Relaxed surfaces of YPO4 (P21/c)

Miller indices refer to the conventional cell with roughly a = 6.3 Å, b = 6.8 Å, c = 7.9 Å, beta = 126.1°. A slab's termination, or an adsorbate's site, needn't be the most stable one. Unless it was free, the lattice is the bulk crystal's, which may come from another functional.

A (001) slab (32 O, 8 P and 8 Y atoms), relaxed in r2SCAN:
48
Lattice="6.2922 0 0 0 6.7769 0 0 0 27.7167" pbc="T T F"
O 4.602 0.958 7.671
O 4.29 4.689 8.189
O 2.477 2.358 8.323
P 3.436 1.185 8.638
O 2.407 0.009 8.784
Y 0.173 1.143 8.966
O 0.074 3.401 9
Y 2.315 4.484 9.31
P 5.317 4.508 9.275
O 6.237 5.731 9.566
O 4.237 1.426 9.964
O 4.492 4.239 10.568
O 2.094 2.847 10.936
O 0.276 1.155 11.358
O 2.011 5.471 11.393
P 1.091 2.332 11.973
Y 4.14 2.383 12.041
O 4.006 6.769 12.339
O 0.042 3.38 12.365
Y 6.142 5.733 12.475
P 2.924 5.708 12.605
O 2.014 1.899 13.111
O 3.688 4.465 13.111
O 1.901 6.08 13.695
O 6.014 0.697 14.021
O 4.227 2.312 14.606
O 5.9 4.878 14.606
P 4.99 1.069 15.112
Y 1.772 1.044 15.241
O 3.908 0.008 15.378
O 1.58 3.397 15.352
P 0.531 4.445 15.743
Y 3.775 4.394 15.676
O 5.904 1.306 16.324
O 1.347 5.622 16.359
O 5.82 3.93 16.78
O 3.423 2.538 17.149
O 3.678 5.351 17.752
O 1.678 1.046 18.151
P 2.598 2.269 18.442
Y 5.599 2.293 18.407
O 1.549 3.376 18.717
Y 1.449 5.634 18.75
O 5.508 6.768 18.933
P 4.479 5.591 19.078
O 5.437 4.418 19.394
O 3.624 2.087 19.527
O 3.313 5.819 20.046

A (031) slab (80 O, 20 P and 20 Y atoms), relaxed in r2SCAN:
120
Lattice="6.2922 0 0 -1.4248 20.3236 0 0 0 27.655" pbc="T T F"
O 1.858 1.479 7.884
O 0.757 18.855 7.89
O 5.8 2.566 8.163
P 0.823 2.137 8.802
O 3.013 17.845 8.844
O 2.804 20.213 8.758
P 1.905 18.935 8.891
Y 3.773 2.112 8.963
O 1.185 15.721 9.107
Y -1.147 19.152 9.141
O 1.655 3.285 9.438
O 1.101 11.688 9.369
O 3.137 13.374 9.362
O -0.996 16.973 9.683
O 0.45 1.057 9.895
O -0.973 14.622 9.899
O 3.986 4.202 10.004
P -0.004 15.83 10.024
Y 3.22 15.761 9.982
O 3.49 7.086 10.197
P 2.15 12.486 10.152
O 1.119 18.915 10.244
O 1.241 8.415 10.334
Y 5.399 12.434 10.31
O -0.393 5.751 10.887
P 2.491 7.893 11.04
O 3.144 11.652 11.028
O 1.205 13.382 11.011
P 4.985 4.515 11.124
O 3.981 1.401 11.165
Y 5.498 7.936 11.183
O 6.025 3.41 11.281
Y 1.869 4.678 11.266
O 4.699 19.254 11.394
O 0.472 16.027 11.486
O 3.017 17.332 11.644
O 3.434 8.97 11.655
O -0.603 10.45 11.847
O 3.199 14.75 12.144
Y -0.09 1.346 12.194
O 2.007 2.628 12.188
O 1.956 6.93 12.152
O 1.986 0.252 12.332
P 2.953 1.429 12.312
O 4.077 4.659 12.367
O 5.216 13.182 12.363
Y 0.816 18.232 12.388
P 3.873 18.367 12.367
P 0.276 10.592 13.124
O 1.206 11.798 13.108
P 4.207 14.102 13.094
Y 0.997 14.2 13.084
O 2.834 19.256 13.068
Y 3.294 10.701 13.203
O 1.241 9.407 13.265
O 4.916 17.767 13.312
O 5.613 7.418 13.367
O 3.76 1.578 13.617
O 1.494 4.859 13.624
O 5.135 15.087 13.787
O 6.024 2.976 13.868
O 3.373 13.205 14.031
O 1.108 16.485 14.038
O 6.244 0.297 14.343
O -0.745 10.646 14.288
O 3.626 8.657 14.39
O 3.662 6.266 14.547
Y 1.574 7.363 14.452
P 4.592 7.472 14.531
Y 3.871 3.864 14.571
P 0.661 3.962 14.561
O 0.608 19.131 14.587
O 5.943 4.881 15.292
O 0.79 13.405 15.288
P 1.914 16.634 15.343
O 2.882 17.812 15.323
P -0.43 20.02 15.288
Y 2.627 20.155 15.267
O 1.668 3.314 15.511
O 2.912 11.134 15.503
O 2.86 15.435 15.467
Y 4.958 16.718 15.461
O 5.47 7.614 15.808
O 1.851 0.732 16.011
O 1.434 9.093 16
O 4.396 2.037 16.169
O -1.257 19.134 16.261
Y 2.999 13.386 16.389
O 5.134 14.654 16.374
Y -0.631 10.128 16.472
P -0.118 13.549 16.531
O 0.887 16.663 16.49
O 3.663 4.682 16.644
O 1.724 6.412 16.627
P 2.376 10.171 16.615
O 5.261 12.312 16.768
Y 5.761 5.63 17.345
O 3.627 9.649 17.321
O 2.323 19.473 17.411
P 2.717 5.578 17.503
O 1.378 10.978 17.458
P 4.871 2.234 17.631
Y 1.648 2.302 17.673
O 0.882 13.862 17.651
O 5.841 3.442 17.756
O 4.417 17.007 17.76
O 5.863 1.09 17.972
O 3.212 14.778 18.217
O 1.73 4.689 18.293
O 3.766 6.376 18.286
O 3.683 2.342 18.548
Y 4.59 19.235 18.514
Y 1.095 15.952 18.692
O 1.855 0.219 18.811
P 1.538 19.453 18.764
P 4.044 15.927 18.853
O 0.639 18.174 18.897
O -0.933 15.498 19.492
O 3.009 16.585 19.771
O 2.685 19.532 19.765
